Relaxed structures: P-6m2 WC(10-10) on R-3m KYS2(0001)

10 cells of WC(10-10) on 6 of KYS2(0001), with [1-213] along [1-210]; the film is strained by +3.5% and −1.1% in the plane and −0.8% along its normal. The learned potential PET-MAD placed the film on the substrate, for up to three pairs of terminations. DFT then relaxed up to 6 Å on each side of the interface, with the rest of the substrate held and the rest of the film rigid, and the same atoms of each slab alone.

The interface (50 C, 18 K, 36 S, 50 W and 18 Y atoms), relaxed in r2SCAN+rVV10:
172
Lattice="-8.0531 0 0 -2.0133 -10.4613 0 0 0 48" pbc="T T F"
K -8.08 -6.991 6.694
K -2.04 -3.504 6.694
K -4.053 -0.017 6.694
S -6.049 -8.141 8.532
S -8.062 -4.654 8.532
S -2.022 -1.166 8.532
S -2.008 -8.132 8.569
S -4.022 -4.645 8.569
S -6.035 -1.158 8.569
Y -4.011 -9.292 10.009
Y -6.024 -5.805 10.009
Y -8.038 -2.318 10.009
Y -8.075 -9.311 10.057
Y -2.035 -5.824 10.057
Y -4.048 -2.337 10.057
S -6.025 -10.451 11.523
S -8.038 -6.964 11.523
S -4.043 -6.982 11.524
S -6.056 -3.495 11.524
S -1.998 -3.477 11.523
S -0.016 -0.008 11.524
K -6.04 -8.136 13.654
K -2.013 -8.136 13.654
K -8.053 -4.65 13.654
K -4.027 -4.65 13.654
K -6.04 -1.162 13.654
K -2.013 -1.162 13.654
S -8.053 -9.299 15.805
S -4.027 -9.299 15.805
S -6.04 -5.812 15.805
S -2.013 -5.812 15.805
S -8.053 -2.325 15.805
S -4.027 -2.325 15.805
Y -8.053 -6.974 17.29
Y -4.027 -6.974 17.29
Y -6.04 -3.487 17.29
Y -2.013 -3.487 17.29
Y -4.027 0 17.29
Y 0 0 17.29
S -6.04 -8.136 18.776
S -2.013 -8.136 18.776
S -8.053 -4.65 18.776
S -4.027 -4.65 18.776
S -6.04 -1.162 18.776
S -2.013 -1.162 18.776
K -8.053 -9.299 20.927
K -4.027 -9.299 20.927
K -6.04 -5.812 20.927
K -2.013 -5.812 20.927
K -8.053 -2.325 20.927
K -4.027 -2.325 20.927
S -10.054 -10.455 23.047
S -8.062 -6.98 23.039
S -4.012 -6.967 23.044
S -6.026 -3.478 23.045
S -2.021 -3.491 23.039
S -4.036 -0.007 23.041
Y -6.024 -8.128 24.53
Y -8.037 -4.64 24.53
Y -1.999 -1.154 24.536
Y -2.027 -8.145 24.576
Y -4.038 -4.656 24.573
Y -6.055 -1.171 24.579
S -8.039 -9.289 25.999
S -4.035 -9.302 25.986
S -6.043 -5.814 25.979
S -1.997 -5.805 25.998
S -8.064 -2.332 25.988
S -4.015 -2.318 26.003
K -6.031 -10.454 27.98
K -8.024 -6.961 27.97
K -2.014 -3.495 27.984
C -6.916 -9.264 30.746
C -2.894 -9.273 30.823
C -8.937 -7.176 30.783
C -4.906 -7.182 30.82
C -6.92 -5.099 30.799
C -2.891 -5.076 30.79
C -4.903 -2.99 30.815
C -0.874 -2.999 30.782
C -6.911 -0.899 30.821
C -2.892 -0.908 30.755
W -8.921 -9.269 31.394
W -4.907 -9.272 31.401
W -6.912 -7.18 31.41
W -2.882 -7.177 31.397
W -8.93 -5.086 31.402
W -4.902 -5.086 31.398
W -6.926 -2.995 31.396
W -2.896 -2.992 31.41
W -4.906 -0.904 31.407
W -0.887 -0.905 31.393
C -9.937 -10.318 33.106
C -5.91 -10.316 33.097
C -7.926 -8.229 33.101
C -3.897 -8.225 33.109
C -5.91 -6.132 33.11
C -1.887 -6.135 33.105
C -7.922 -4.039 33.106
C -3.899 -4.042 33.109
C -5.911 -1.95 33.11
C -1.881 -1.945 33.101
W -7.924 -10.317 33.924
W -3.897 -10.318 33.923
W -5.912 -8.225 33.925
W -1.885 -8.224 33.924
W -7.926 -6.131 33.926
W -3.898 -6.132 33.927
W -5.91 -4.041 33.927
W -1.883 -4.041 33.926
W -7.923 -1.95 33.925
W -3.896 -1.949 33.926
C -6.916 -9.273 35.597
C -2.89 -9.273 35.597
C -8.93 -7.18 35.597
C -4.903 -7.18 35.597
C -6.916 -5.088 35.597
C -2.89 -5.088 35.597
C -4.903 -2.996 35.597
C -0.877 -2.996 35.597
C -6.916 -0.904 35.597
C -2.89 -0.904 35.597
W -8.932 -9.27 36.43
W -4.905 -9.27 36.43
W -6.919 -7.177 36.43
W -2.892 -7.177 36.43
W -8.932 -5.085 36.43
W -4.905 -5.085 36.43
W -6.919 -2.993 36.43
W -2.892 -2.993 36.43
W -4.905 -0.9 36.43
W -0.879 -0.9 36.43
C -9.94 -10.318 38.089
C -5.913 -10.318 38.089
C -7.927 -8.226 38.089
C -3.9 -8.226 38.089
C -5.913 -6.134 38.089
C -1.887 -6.134 38.089
C -7.927 -4.041 38.089
C -3.9 -4.041 38.089
C -5.913 -1.949 38.089
C -1.887 -1.949 38.089
W -7.926 -10.314 38.94
W -3.9 -10.314 38.94
W -5.913 -8.222 38.94
W -1.886 -8.222 38.94
W -7.926 -6.129 38.94
W -3.9 -6.129 38.94
W -5.913 -4.037 38.94
W -1.886 -4.037 38.94
W -7.926 -1.945 38.94
W -3.9 -1.945 38.94
C -6.92 -9.268 40.64
C -2.894 -9.268 40.64
C -8.934 -7.176 40.64
C -4.907 -7.176 40.64
C -6.92 -5.084 40.64
C -2.894 -5.084 40.64
C -4.907 -2.992 40.64
C -0.881 -2.992 40.64
C -6.92 -0.9 40.64
C -2.894 -0.9 40.64
W -8.932 -9.267 41.346
W -4.906 -9.267 41.346
W -6.919 -7.174 41.346
W -2.892 -7.174 41.346
W -8.932 -5.082 41.346
W -4.906 -5.082 41.346
W -6.919 -2.99 41.346
W -2.892 -2.99 41.346
W -4.906 -0.898 41.346
W -0.879 -0.898 41.346

The strained slab of P-6m2 WC(10-10) alone (50 C and 50 W atoms), relaxed in r2SCAN+rVV10:
100
Lattice="-8.0531 0 0 -2.0133 -10.4613 0 0 0 24" pbc="T T F"
C -6.918 -9.271 6.736
C -2.891 -9.271 6.736
C -8.931 -7.179 6.736
C -4.904 -7.179 6.736
C -6.918 -5.087 6.736
C -2.891 -5.087 6.736
C -4.904 -2.995 6.736
C -0.878 -2.995 6.736
C -6.918 -0.903 6.736
C -2.891 -0.902 6.736
W -8.931 -9.271 7.319
W -4.904 -9.271 7.319
W -6.918 -7.179 7.319
W -2.891 -7.179 7.319
W -8.931 -5.087 7.319
W -4.904 -5.087 7.319
W -6.918 -2.995 7.319
W -2.891 -2.995 7.319
W -4.904 -0.902 7.319
W -0.878 -0.902 7.319
C -9.938 -10.318 9.029
C -5.911 -10.318 9.029
C -7.924 -8.225 9.029
C -3.898 -8.225 9.029
C -5.911 -6.133 9.029
C -1.885 -6.133 9.029
C -7.924 -4.041 9.029
C -3.898 -4.041 9.029
C -5.911 -1.949 9.029
C -1.885 -1.949 9.029
W -7.924 -10.318 9.846
W -3.898 -10.318 9.846
W -5.911 -8.225 9.846
W -1.884 -8.225 9.846
W -7.924 -6.133 9.846
W -3.898 -6.133 9.846
W -5.911 -4.041 9.846
W -1.884 -4.041 9.846
W -7.924 -1.949 9.846
W -3.898 -1.949 9.846
C -6.917 -9.273 11.517
C -2.89 -9.273 11.517
C -8.93 -7.181 11.517
C -4.904 -7.181 11.517
C -6.917 -5.088 11.517
C -2.89 -5.088 11.517
C -4.904 -2.996 11.517
C -0.877 -2.996 11.517
C -6.917 -0.904 11.517
C -2.89 -0.904 11.517
W -8.932 -9.27 12.349
W -4.906 -9.27 12.349
W -6.919 -7.178 12.349
W -2.893 -7.178 12.349
W -8.932 -5.085 12.349
W -4.906 -5.085 12.349
W -6.919 -2.993 12.349
W -2.893 -2.993 12.349
W -4.906 -0.901 12.349
W -0.879 -0.901 12.349
C -9.94 -10.318 14.008
C -5.914 -10.318 14.008
C -7.927 -8.226 14.008
C -3.901 -8.226 14.008
C -5.914 -6.134 14.008
C -1.887 -6.134 14.008
C -7.927 -4.042 14.008
C -3.901 -4.042 14.008
C -5.914 -1.949 14.008
C -1.887 -1.949 14.008
W -7.926 -10.314 14.859
W -3.9 -10.314 14.859
W -5.913 -8.222 14.859
W -1.887 -8.222 14.859
W -7.926 -6.13 14.859
W -3.9 -6.13 14.859
W -5.913 -4.037 14.859
W -1.887 -4.037 14.859
W -7.926 -1.945 14.859
W -3.9 -1.945 14.859
C -6.921 -9.269 16.559
C -2.894 -9.269 16.559
C -8.934 -7.177 16.559
C -4.907 -7.177 16.559
C -6.921 -5.084 16.559
C -2.894 -5.084 16.559
C -4.907 -2.992 16.559
C -0.881 -2.992 16.559
C -6.921 -0.9 16.559
C -2.894 -0.9 16.559
W -8.933 -9.267 17.266
W -4.906 -9.267 17.266
W -6.919 -7.175 17.266
W -2.893 -7.175 17.266
W -8.933 -5.082 17.266
W -4.906 -5.082 17.266
W -6.919 -2.99 17.266
W -2.893 -2.99 17.266
W -4.906 -0.898 17.266
W -0.879 -0.898 17.266
